Relaxed structures: R-3c Al2O3(01-12) on Fm-3m BaTe(100)

1 cell of Al2O3(01-12) on 1 of BaTe(100), with [01-1-1] along [011]; the film is strained by +4.5% and −2.9% in the plane and −0.3% along its normal. The learned potential PET-MAD placed the film on the substrate, for up to three pairs of terminations. DFT then relaxed up to 6 Å on each side of the interface, with the rest of the substrate held and the rest of the film rigid, and the same atoms of each slab alone.

The interface (20 Al, 6 Ba, 30 O and 6 Te atoms), relaxed in r2SCAN+rVV10:
62
Lattice="4.9642 0 0 0 4.9642 0 0 0 50.4" pbc="T T F"
Te 0.005 0.005 7.263
Ba 2.488 2.485 7.342
Ba 0.006 0.006 10.743
Te 2.486 2.489 10.764
Te 0 0 14.265
Ba 2.482 2.482 14.265
Ba 0 0 17.776
Te 2.482 2.482 17.776
Ba 2.483 2.475 21.279
Te 4.963 4.955 21.257
Ba 0.057 0.137 24.745
Te 2.501 2.485 24.807
O 3.913 0.478 27.253
O 1.372 4.634 27.251
Al 2.245 1.264 27.507
Al 4.717 3.896 27.758
O 0.819 2.324 28.169
O 3.316 2.827 28.208
Al 4.411 1.324 28.944
Al 1.96 3.849 28.945
O 2.638 0.602 29.352
O 0.159 4.568 29.412
O 4.354 2.081 30.661
O 1.872 3.071 30.657
Al 2.581 1.344 31.032
Al 0.104 3.801 31.062
O 1.21 0.363 31.758
O 3.688 4.788 31.754
Al 4.793 1.341 32.443
Al 2.311 3.807 32.444
O 3.023 2.079 32.795
O 0.539 3.071 32.794
O 4.702 0.586 34.141
O 2.221 4.561 34.143
Al 2.934 1.326 34.494
Al 0.452 3.822 34.493
O 1.551 2.304 35.198
O 4.035 2.844 35.2
Al 0.171 1.325 35.907
Al 2.653 3.823 35.906
O 3.363 0.589 36.257
O 0.883 4.561 36.258
O 0.081 2.079 37.605
O 2.562 3.068 37.604
Al 3.276 1.34 37.956
Al 0.794 3.808 37.956
O 1.895 0.361 38.663
O 4.375 4.786 38.661
Al 0.514 1.34 39.365
Al 2.997 3.807 39.365
O 1.225 3.061 39.75
O 3.708 2.086 39.751
O 0.464 0.585 41.02
O 2.946 4.564 41.02
Al 3.632 1.35 41.477
Al 1.15 3.799 41.475
O 2.245 2.305 42.258
O 4.726 2.844 42.256
Al 0.866 1.172 42.74
Al 3.349 3.978 42.74
O 4.179 0.547 43.144
O 1.697 4.603 43.143

The strained slab of R-3c Al2O3(01-12) alone (20 Al and 30 O atoms), relaxed in r2SCAN+rVV10:
50
Lattice="4.9642 0 0 0 4.9642 0 0 0 30.24" pbc="T T F"
O 3.885 0.547 7.184
O 1.403 4.607 7.184
Al 2.232 1.177 7.584
Al 4.715 3.978 7.584
O 0.852 2.308 8.072
O 3.334 2.846 8.072
Al 4.427 1.35 8.846
Al 1.945 3.805 8.846
O 2.631 0.589 9.306
O 0.149 4.566 9.306
O 4.354 2.089 10.568
O 1.872 3.066 10.568
Al 2.583 1.344 10.963
Al 0.101 3.812 10.963
O 1.206 0.363 11.673
O 3.688 4.793 11.672
Al 4.792 1.344 12.356
Al 2.311 3.811 12.358
O 3.022 2.083 12.709
O 0.538 3.074 12.707
O 4.701 0.59 14.055
O 2.221 4.564 14.056
Al 2.934 1.33 14.407
Al 0.451 3.826 14.407
O 1.55 2.308 15.111
O 4.035 2.847 15.113
Al 0.171 1.329 15.82
Al 2.652 3.826 15.819
O 3.362 0.592 16.17
O 0.882 4.565 16.172
O 0.081 2.082 17.519
O 2.561 3.072 17.517
Al 3.275 1.344 17.869
Al 0.794 3.812 17.87
O 1.894 0.365 18.576
O 4.374 4.79 18.574
Al 0.514 1.343 19.278
Al 2.996 3.811 19.278
O 3.707 2.089 19.664
O 1.224 3.064 19.663
O 0.463 0.589 20.933
O 2.945 4.568 20.933
Al 3.632 1.353 21.39
Al 1.149 3.803 21.389
O 2.245 2.308 22.171
O 4.726 2.848 22.169
Al 0.866 1.175 22.653
Al 3.348 3.982 22.653
O 4.179 0.551 23.057
O 1.697 4.606 23.056
